Relaxed crystal structures

Ti5Sb3 (Pnma), relaxed in PBEsol:
{"group": "Pnma", "cell": {"a": 10.053, "b": 8.284, "c": 7.09}, "sites": [["Ti", "4c", 0.0037, 0.25, 0.0207], ["Ti", "4c", 0.2329, 0.25, 0.3184], ["Ti", "4c", 0.2826, 0.25, 0.8205], ["Ti", "8d", 0.0519, 0.0618, 0.7032], ["Sb", "4c", 0.4708, 0.25, 0.0916], ["Sb", "8d", 0.179, 0.5069, 0.0625]]}
